Relaxed crystal structures

MgBe7Sn8As16 (I-4), relaxed in r2SCANh:
{"group": "I-4", "cell": {"a": 7.994, "c": 22.743}, "sites": [["Mg", "2a", 0, 0, 0], ["Be", "2b", 0, 0, 0.5], ["Be", "2c", 0, 0.5, 0.25], ["Be", "2d", 0, 0.5, 0.75], ["Be", "8g", 0.2425, 0.2443, 0.3724], ["Sn", "4e", 0, 0, 0.2461], ["Sn", "4f", 0, 0.5, 0.5009], ["Sn", "8g", 0.2456, 0.246, 0.6267], ["As", "8g", 0.0244, 0.7219, 0.1866], ["As", "8g", 0.0246, 0.2244, 0.438], ["As", "8g", 0.0249, 0.7308, 0.6905], ["As", "8g", 0.0281, 0.2444, 0.9301]]}

PtBe7Sn8As16 (I-4), relaxed in r2SCANh:
{"group": "I-4", "cell": {"a": 7.934, "c": 22.812}, "sites": [["Pt", "2a", 0, 0, 0], ["Be", "2b", 0, 0, 0.5], ["Be", "2c", 0, 0.5, 0.25], ["Be", "2d", 0, 0.5, 0.75], ["Be", "8g", 0.2426, 0.2488, 0.3726], ["Sn", "4e", 0, 0, 0.2474], ["Sn", "4f", 0, 0.5, 0.5015], ["Sn", "8g", 0.2466, 0.2472, 0.6263], ["As", "8g", 0.0239, 0.7218, 0.1872], ["As", "8g", 0.0251, 0.2251, 0.4381], ["As", "8g", 0.0267, 0.7282, 0.6896], ["As", "8g", 0.0288, 0.2297, 0.9319]]}

PtBe7Sn8As16 (I-4), relaxed in r2SCAN:
{"group": "I-4", "cell": {"a": 7.939, "c": 22.946}, "sites": [["Pt", "2a", 0, 0, 0], ["Be", "2b", 0, 0, 0.5], ["Be", "2c", 0, 0.5, 0.25], ["Be", "2d", 0, 0.5, 0.75], ["Be", "8g", 0.2421, 0.2486, 0.3726], ["Sn", "4e", 0, 0, 0.2473], ["Sn", "4f", 0, 0.5, 0.5011], ["Sn", "8g", 0.2461, 0.2469, 0.6264], ["As", "8g", 0.0246, 0.7211, 0.1871], ["As", "8g", 0.0257, 0.2239, 0.4381], ["As", "8g", 0.0278, 0.7276, 0.6897], ["As", "8g", 0.0295, 0.2295, 0.9318]]}

Be7Sn9As16 (I-4), relaxed in r2SCANh:
{"group": "I-4", "cell": {"a": 8.065, "c": 22.622}, "sites": [["Sn", "2a", 0, 0, 0], ["Be", "2b", 0, 0, 0.5], ["Be", "2c", 0, 0.5, 0.25], ["Be", "2d", 0, 0.5, 0.75], ["Be", "8g", 0.2397, 0.2444, 0.3719], ["Sn", "4e", 0, 0, 0.2454], ["Sn", "4f", 0, 0.5, 0.4925], ["Sn", "8g", 0.2426, 0.2387, 0.6285], ["As", "8g", 0.0262, 0.7191, 0.1863], ["As", "8g", 0.0283, 0.2109, 0.4368], ["As", "8g", 0.0284, 0.7273, 0.6911], ["As", "8g", 0.025, 0.257, 0.9293]]}

Be7Sn8GeAs16 (I-4), relaxed in r2SCANh:
{"group": "I-4", "cell": {"a": 8.023, "c": 22.566}, "sites": [["Ge", "2a", 0, 0, 0], ["Be", "2b", 0, 0, 0.5], ["Be", "2c", 0, 0.5, 0.25], ["Be", "2d", 0, 0.5, 0.75], ["Be", "8g", 0.2424, 0.248, 0.3731], ["Sn", "4e", 0, 0, 0.2474], ["Sn", "4f", 0, 0.5, 0.4959], ["Sn", "8g", 0.2461, 0.2418, 0.6275], ["As", "8g", 0.0269, 0.7208, 0.187], ["As", "8g", 0.0278, 0.2181, 0.4375], ["As", "8g", 0.0286, 0.7255, 0.6893], ["As", "8g", 0.0252, 0.244, 0.9322]]}

Be7Sn8BiAs16 (I-4), relaxed in r2SCAN:
{"group": "I-4", "cell": {"a": 8.075, "c": 23.021}, "sites": [["Be", "2a", 0, 0, 0], ["Be", "2b", 0, 0, 0.5], ["Be", "2c", 0, 0.5, 0.25], ["Be", "8g", 0.2347, 0.2582, 0.1203], ["Sn", "4e", 0, 0, 0.2471], ["Sn", "4f", 0, 0.5, 0.5078], ["Sn", "8g", 0.2377, 0.7401, 0.1207], ["Bi", "2d", 0, 0.5, 0.75], ["As", "8g", 0.0251, 0.7832, 0.9358], ["As", "8g", 0.0272, 0.2318, 0.673], ["As", "8g", 0.0271, 0.2846, 0.1876], ["As", "8g", 0.0281, 0.7665, 0.4434]]}

Be7TlSn8As16 (I-4), relaxed in r2SCAN:
{"group": "I-4", "cell": {"a": 8.063, "c": 22.802}, "sites": [["Be", "2a", 0, 0, 0], ["Be", "2b", 0, 0, 0.5], ["Be", "2c", 0, 0.5, 0.25], ["Be", "8g", 0.2387, 0.256, 0.1217], ["Tl", "2d", 0, 0.5, 0.75], ["Sn", "4e", 0, 0, 0.2474], ["Sn", "4f", 0, 0.5, 0.5054], ["Sn", "8g", 0.2407, 0.7432, 0.1217], ["As", "8g", 0.026, 0.7815, 0.9363], ["As", "8g", 0.0272, 0.2439, 0.6775], ["As", "8g", 0.0269, 0.2818, 0.1877], ["As", "8g", 0.0277, 0.7698, 0.4415]]}

AgBe7Sn8As16 (I-4), relaxed in r2SCANh:
{"group": "I-4", "cell": {"a": 7.941, "c": 22.945}, "sites": [["Ag", "2a", 0, 0, 0], ["Be", "2b", 0, 0, 0.5], ["Be", "2c", 0, 0.5, 0.25], ["Be", "2d", 0, 0.5, 0.75], ["Be", "8g", 0.2423, 0.2455, 0.3724], ["Sn", "4e", 0, 0, 0.2458], ["Sn", "4f", 0, 0.5, 0.5009], ["Sn", "8g", 0.2451, 0.2457, 0.6266], ["As", "8g", 0.0245, 0.7208, 0.1866], ["As", "8g", 0.0251, 0.224, 0.4382], ["As", "8g", 0.026, 0.7307, 0.6906], ["As", "8g", 0.0279, 0.2418, 0.9297]]}

NaBe7Sn8As16 (I-4), relaxed in r2SCAN:
{"group": "I-4", "cell": {"a": 7.979, "c": 23.135}, "sites": [["Na", "2a", 0, 0, 0], ["Be", "2b", 0, 0, 0.5], ["Be", "2c", 0, 0.5, 0.25], ["Be", "2d", 0, 0.5, 0.75], ["Be", "8g", 0.2393, 0.2425, 0.3716], ["Sn", "4e", 0, 0, 0.2439], ["Sn", "4f", 0, 0.5, 0.5019], ["Sn", "8g", 0.2432, 0.2445, 0.6274], ["As", "8g", 0.0248, 0.2235, 0.4384], ["As", "8g", 0.025, 0.7188, 0.1862], ["As", "8g", 0.0263, 0.7332, 0.6921], ["As", "8g", 0.0293, 0.2506, 0.9259]]}

NiBe7Sn8As16 (I-4), relaxed in r2SCAN:
{"group": "I-4", "cell": {"a": 7.919, "c": 22.82}, "sites": [["Ni", "2a", 0, 0, 0], ["Be", "2b", 0, 0, 0.5], ["Be", "2c", 0, 0.5, 0.25], ["Be", "2d", 0, 0.5, 0.75], ["Be", "8g", 0.2465, 0.2495, 0.3737], ["Sn", "4e", 0, 0, 0.2488], ["Sn", "4f", 0, 0.5, 0.5009], ["Sn", "8g", 0.2484, 0.2489, 0.6257], ["As", "8g", 0.026, 0.224, 0.4378], ["As", "8g", 0.0256, 0.7222, 0.1874], ["As", "8g", 0.0271, 0.7254, 0.6885], ["As", "8g", 0.0281, 0.2233, 0.9347]]}

Be7ZnSn8As16 (I-4), relaxed in r2SCANh:
{"group": "I-4", "cell": {"a": 7.962, "c": 22.667}, "sites": [["Be", "2a", 0, 0, 0], ["Be", "2b", 0, 0, 0.5], ["Be", "2c", 0, 0.5, 0.25], ["Be", "8g", 0.2452, 0.2531, 0.1234], ["Zn", "2d", 0, 0.5, 0.75], ["Sn", "4e", 0, 0, 0.2503], ["Sn", "4f", 0, 0.5, 0.5023], ["Sn", "8g", 0.2473, 0.2524, 0.3759], ["As", "8g", 0.0251, 0.2758, 0.1878], ["As", "8g", 0.0254, 0.772, 0.4393], ["As", "8g", 0.0248, 0.7772, 0.9369], ["As", "8g", 0.0274, 0.2632, 0.6832]]}

CuBe7Sn8As16 (I-4), relaxed in r2SCANh:
{"group": "I-4", "cell": {"a": 7.908, "c": 22.791}, "sites": [["Cu", "2a", 0, 0, 0], ["Be", "2b", 0, 0, 0.5], ["Be", "2c", 0, 0.5, 0.25], ["Be", "2d", 0, 0.5, 0.75], ["Be", "8g", 0.2465, 0.2484, 0.3737], ["Sn", "4e", 0, 0, 0.248], ["Sn", "4f", 0, 0.5, 0.5009], ["Sn", "8g", 0.2475, 0.2488, 0.6255], ["As", "8g", 0.0248, 0.7223, 0.187], ["As", "8g", 0.0255, 0.2246, 0.438], ["As", "8g", 0.0263, 0.7271, 0.689], ["As", "8g", 0.0276, 0.2284, 0.9342]]}

LiBe7Sn8As16 (I-4), relaxed in r2SCANh:
{"group": "I-4", "cell": {"a": 7.919, "c": 22.865}, "sites": [["Li", "2a", 0, 0, 0], ["Be", "2b", 0, 0, 0.5], ["Be", "2c", 0, 0.5, 0.25], ["Be", "2d", 0, 0.5, 0.75], ["Be", "8g", 0.2454, 0.2456, 0.3733], ["Sn", "4e", 0, 0, 0.2467], ["Sn", "4f", 0, 0.5, 0.5018], ["Sn", "8g", 0.2465, 0.2486, 0.6257], ["As", "8g", 0.025, 0.2248, 0.4382], ["As", "8g", 0.025, 0.7213, 0.1867], ["As", "8g", 0.0255, 0.7292, 0.6899], ["As", "8g", 0.0283, 0.234, 0.932]]}

Be7PbSn8As16 (I-4), relaxed in r2SCANh:
{"group": "I-4", "cell": {"a": 8.04, "c": 23.02}, "sites": [["Be", "2a", 0, 0, 0], ["Be", "2b", 0, 0, 0.5], ["Be", "2c", 0, 0.5, 0.25], ["Be", "8g", 0.2353, 0.257, 0.1208], ["Pb", "2d", 0, 0.5, 0.75], ["Sn", "4e", 0, 0, 0.2501], ["Sn", "4f", 0, 0.5, 0.5069], ["Sn", "8g", 0.2397, 0.7408, 0.1209], ["As", "8g", 0.024, 0.7811, 0.936], ["As", "8g", 0.0247, 0.2782, 0.1883], ["As", "8g", 0.0272, 0.2356, 0.6733], ["As", "8g", 0.028, 0.7658, 0.4427]]}

PdBe7Sn8As16 (I-4), relaxed in r2SCANh:
{"group": "I-4", "cell": {"a": 7.937, "c": 22.784}, "sites": [["Pd", "2a", 0, 0, 0], ["Be", "2b", 0, 0, 0.5], ["Be", "2c", 0, 0.5, 0.25], ["Be", "2d", 0, 0.5, 0.75], ["Be", "8g", 0.2435, 0.248, 0.3726], ["Sn", "4e", 0, 0, 0.2472], ["Sn", "4f", 0, 0.5, 0.5015], ["Sn", "8g", 0.2465, 0.2478, 0.6262], ["As", "8g", 0.024, 0.7218, 0.1871], ["As", "8g", 0.0249, 0.2252, 0.4381], ["As", "8g", 0.0262, 0.7284, 0.6898], ["As", "8g", 0.0286, 0.2312, 0.9318]]}

ZnSnAs2 (I-42d), relaxed in r2SCANh:
{"group": "I-42d", "cell": {"a": 5.858, "c": 11.737}, "sites": [["Zn", "4a", 0, 0, 0], ["Sn", "4b", 0, 0, 0.5], ["As", "8d", 0.2286, 0.25, 0.125]]}
